Relaxed structures: ZnO/Mg0.0625Zn0.9375O on GaN(10−10)

Each layer is strained to the substrate's lattice, and an alloy is one quasirandom cell.

A superlattice of the two layers (Mg2O64Zn62), relaxed in r2SCAN:
128
Lattice="10.362 0 0 0 6.364 0 0 0 22.6581" pbc="T T T"
O 0.661 1.591 0.932
Zn 3.871 1.591 0.921
O 5.843 1.592 0.933
Zn 9.052 1.59 0.924
O 0.661 4.773 0.932
Zn 3.871 4.772 0.921
O 5.843 4.774 0.933
Zn 9.052 4.773 0.924
Zn 1.281 0.001 1.905
O 3.252 -0.001 1.895
Zn 6.461 0.001 1.906
O 8.432 0 1.897
Zn 1.281 3.182 1.906
O 3.251 3.181 1.896
Zn 6.461 3.183 1.907
O 8.433 3.181 1.896
O 0.662 0.001 3.767
Zn 3.871 0 3.757
O 5.843 0.001 3.768
Zn 9.053 0 3.757
O 0.662 3.183 3.768
Zn 3.872 3.182 3.758
O 5.843 3.183 3.768
Zn 9.053 3.182 3.757
Zn 1.281 1.592 4.741
O 3.253 1.591 4.732
Zn 6.462 1.592 4.741
O 8.433 1.591 4.731
Zn 1.281 4.774 4.741
O 3.253 4.773 4.732
Zn 6.462 4.774 4.741
O 8.433 4.773 4.73
O 0.663 1.592 6.603
Zn 3.872 1.591 6.593
O 5.843 1.593 6.603
Zn 9.053 1.591 6.591
O 0.663 4.775 6.602
Zn 3.872 4.773 6.593
O 5.843 4.775 6.603
Zn 9.053 4.773 6.591
Zn 1.281 0.001 7.577
O 3.252 0 7.566
Zn 6.462 0.002 7.575
O 8.434 0 7.564
Zn 1.282 3.183 7.574
O 3.254 3.182 7.568
Zn 6.461 3.184 7.575
O 8.433 3.182 7.562
O 0.662 0.001 9.439
Zn 3.869 0 9.428
O 5.841 0.002 9.436
Zn 9.053 0 9.425
O 0.66 3.183 9.434
Zn 3.87 3.182 9.431
O 5.842 3.184 9.437
Zn 9.051 3.182 9.422
Zn 1.279 1.597 10.411
O 3.252 1.591 10.404
Zn 6.46 1.593 10.408
O 8.432 1.592 10.396
Zn 1.279 4.77 10.411
O 3.252 4.774 10.404
Zn 6.461 4.775 10.408
O 8.432 4.772 10.396
O 0.666 1.58 12.273
Zn 3.873 1.582 12.267
O 5.844 1.591 12.27
Zn 9.057 1.598 12.253
O 0.667 4.785 12.272
Zn 3.873 4.78 12.267
O 5.844 4.778 12.27
Zn 9.058 4.766 12.253
Mg 1.274 0 13.231
O 3.227 -0.001 13.232
Zn 6.474 0.003 13.239
O 8.446 0 13.227
Zn 1.276 3.183 13.225
O 3.251 3.182 13.228
Zn 6.46 3.185 13.24
O 8.432 3.182 13.23
O 5.844 0.002 15.097
O 0.666 3.181 15.095
Zn 3.866 3.18 15.09
O 5.84 3.183 15.099
Zn 9.057 3.18 15.088
O 0.668 6.363 15.081
Zn 3.873 6.362 15.084
Zn 9.059 6.362 15.094
Zn 1.277 1.581 16.068
O 3.251 1.588 16.06
Zn 6.461 1.593 16.069
O 8.433 1.589 16.058
Zn 1.277 4.781 16.069
O 3.252 4.773 16.061
Zn 6.461 4.775 16.069
O 8.433 4.771 16.058
O 0.666 1.602 17.93
Zn 3.873 1.596 17.922
O 5.844 1.594 17.93
Zn 9.057 1.583 17.915
O 0.666 4.76 17.93
Zn 3.873 4.764 17.922
O 5.844 4.772 17.93
Zn 9.057 4.777 17.916
Zn 1.276 -0.001 18.882
Zn 6.46 0.002 18.9
Mg 1.274 3.181 18.889
O 3.227 3.18 18.887
Zn 6.474 3.184 18.899
O 8.447 3.18 18.89
O 3.251 6.363 18.885
O 8.432 6.363 18.889
O 0.669 3.18 20.741
Zn 3.871 3.179 20.74
Zn 3.867 6.361 20.747
Zn 9.056 6.361 20.749
O 5.84 0 20.759
O 5.843 3.183 20.756
Zn 9.06 3.178 20.758
O 0.666 6.363 20.752
Zn 1.278 1.595 21.728
O 3.251 1.591 21.718
Zn 6.461 1.592 21.73
O 8.433 1.587 21.721
Zn 1.278 4.766 21.728
O 3.251 4.769 21.718
Zn 6.461 4.774 21.73
O 8.433 4.771 21.721
